Relaxed structures: K3WS4

One point defect at a time was put into K3WS4: K vacancy; W vacancy; S-on-W antisite. The perfect cell has 32 atoms. Its lattice was held, and the atoms relaxed.

K3WS4 (I-43m), relaxed in r2SCAN+SOC:
{"group": "I-43m", "cell": {"a": 7.695}, "sites": [["K", "6b", 0, 0, 0.5], ["S", "8c", 0.1681, 0.1681, 0.8319], ["W", "2a", 0, 0, 0]]}

A neutral K vacancy in K3WS4 (I-43m), 32-atom cell, relaxed in r2SCAN:
{"group": "I-4m2", "cell": {"a": 10.882, "c": 15.39}, "sites": [["K", "2a", 0, 0, 0], ["K", "2c", 0, 0.5, 0.25], ["K", "2d", 0, 0.5, 0.75], ["K", "8g", 0.2197, 0.2197, 0.5], ["K", "8h", 0.2497, 0.2503, 0.75], ["S", "8i", 0, 0.1656, 0.1716], ["S", "8i", 0, 0.1689, 0.6614], ["S", "8i", 0, 0.3317, 0.9224], ["S", "8i", 0, 0.3358, 0.4081], ["W", "4e", 0, 0, 0.2566], ["W", "4f", 0, 0.5, 0.0054]]}

A neutral K vacancy in K3WS4 (I-43m), 32-atom cell, relaxed in PBEsol:
{"group": "I-4m2", "cell": {"a": 10.767, "c": 15.227}, "sites": [["K", "2a", 0, 0, 0], ["K", "2c", 0, 0.5, 0.25], ["K", "2d", 0, 0.5, 0.75], ["K", "8g", 0.2201, 0.2201, 0.5], ["K", "8h", 0.2497, 0.2503, 0.75], ["S", "8i", 0, 0.1672, 0.1707], ["S", "8i", 0, 0.1705, 0.661], ["S", "8i", 0, 0.3302, 0.9217], ["S", "8i", 0, 0.3344, 0.4073], ["W", "4e", 0, 0, 0.2564], ["W", "4f", 0, 0.5, 0.0054]]}

A neutral K vacancy in K3WS4 (I-43m), 32-atom cell, relaxed in r2SCAN+SOC:
{"group": "I-4m2", "cell": {"a": 10.883, "c": 15.391}, "sites": [["K", "2a", 0, 0, 0], ["K", "2c", 0, 0.5, 0.25], ["K", "2d", 0, 0.5, 0.75], ["K", "8g", 0.2196, 0.2196, 0.5], ["K", "8h", 0.2497, 0.2503, 0.75], ["S", "8i", 0, 0.1656, 0.1717], ["S", "8i", 0, 0.1689, 0.6613], ["S", "8i", 0, 0.3317, 0.9224], ["S", "8i", 0, 0.3359, 0.4081], ["W", "4e", 0, 0, 0.2567], ["W", "4f", 0, 0.5, 0.0053]]}

A neutral W vacancy in K3WS4 (I-43m), 32-atom cell, relaxed in r2SCAN:
{"group": "F-43m", "cell": {"a": 15.39}, "sites": [["K", "24f", 0, 0, 0.228], ["K", "24g", 0.0068, 0.25, 0.25], ["S", "16e", 0.0827, 0.0827, 0.5827], ["S", "16e", 0.1126, 0.1126, 0.1126], ["S", "16e", 0.167, 0.167, 0.333], ["S", "16e", 0.1674, 0.1674, 0.8326], ["W", "4b", 0, 0, 0.5], ["W", "4c", 0.25, 0.25, 0.25], ["W", "4d", 0.25, 0.25, 0.75]]}

A neutral W vacancy in K3WS4 (I-43m), 32-atom cell, relaxed in PBEsol:
{"group": "F-43m", "cell": {"a": 15.227}, "sites": [["K", "24f", 0, 0, 0.2273], ["K", "24g", 0.0067, 0.25, 0.25], ["S", "16e", 0.0835, 0.0835, 0.5835], ["S", "16e", 0.1158, 0.1158, 0.1158], ["S", "16e", 0.166, 0.166, 0.334], ["S", "16e", 0.1665, 0.1665, 0.8335], ["W", "4b", 0, 0, 0.5], ["W", "4c", 0.25, 0.25, 0.25], ["W", "4d", 0.25, 0.25, 0.75]]}

A neutral W vacancy in K3WS4 (I-43m), 32-atom cell, relaxed in r2SCAN+SOC:
{"group": "F-43m", "cell": {"a": 15.391}, "sites": [["K", "24f", 0, 0, 0.228], ["K", "24g", 0.0068, 0.25, 0.25], ["S", "16e", 0.0827, 0.0827, 0.5827], ["S", "16e", 0.1125, 0.1125, 0.1125], ["S", "16e", 0.167, 0.167, 0.333], ["S", "16e", 0.1674, 0.1674, 0.8326], ["W", "4b", 0, 0, 0.5], ["W", "4c", 0.25, 0.25, 0.25], ["W", "4d", 0.25, 0.25, 0.75]]}

A neutral S-on-W antisite in K3WS4 (I-43m), 32-atom cell, relaxed in r2SCAN:
{"group": "F-43m", "cell": {"a": 15.39}, "sites": [["K", "24f", 0, 0, 0.2439], ["K", "24g", 0.0013, 0.25, 0.25], ["S", "4a", 0, 0, 0], ["S", "16e", 0.0838, 0.0838, 0.5838], ["S", "16e", 0.0877, 0.0877, 0.0877], ["S", "16e", 0.1665, 0.1665, 0.3335], ["S", "16e", 0.1666, 0.1666, 0.8334], ["W", "4b", 0, 0, 0.5], ["W", "4c", 0.25, 0.25, 0.25], ["W", "4d", 0.25, 0.25, 0.75]]}

A neutral S-on-W antisite in K3WS4 (I-43m), 32-atom cell, relaxed in PBEsol:
{"group": "F-43m", "cell": {"a": 15.227}, "sites": [["K", "24f", 0, 0, 0.244], ["K", "24g", 0.0013, 0.25, 0.25], ["S", "4a", 0, 0, 0], ["S", "16e", 0.0845, 0.0845, 0.5845], ["S", "16e", 0.0879, 0.0879, 0.0879], ["S", "16e", 0.1657, 0.1657, 0.3343], ["S", "16e", 0.1658, 0.1658, 0.8342], ["W", "4b", 0, 0, 0.5], ["W", "4c", 0.25, 0.25, 0.25], ["W", "4d", 0.25, 0.25, 0.75]]}

A neutral S-on-W antisite in K3WS4 (I-43m), 32-atom cell, relaxed in r2SCAN+SOC:
{"group": "F-43m", "cell": {"a": 15.391}, "sites": [["K", "24f", 0, 0, 0.2439], ["K", "24g", 0.0013, 0.25, 0.25], ["S", "4a", 0, 0, 0], ["S", "16e", 0.0838, 0.0838, 0.5838], ["S", "16e", 0.0877, 0.0877, 0.0877], ["S", "16e", 0.1665, 0.1665, 0.3335], ["S", "16e", 0.1666, 0.1666, 0.8334], ["W", "4b", 0, 0, 0.5], ["W", "4c", 0.25, 0.25, 0.25], ["W", "4d", 0.25, 0.25, 0.75]]}
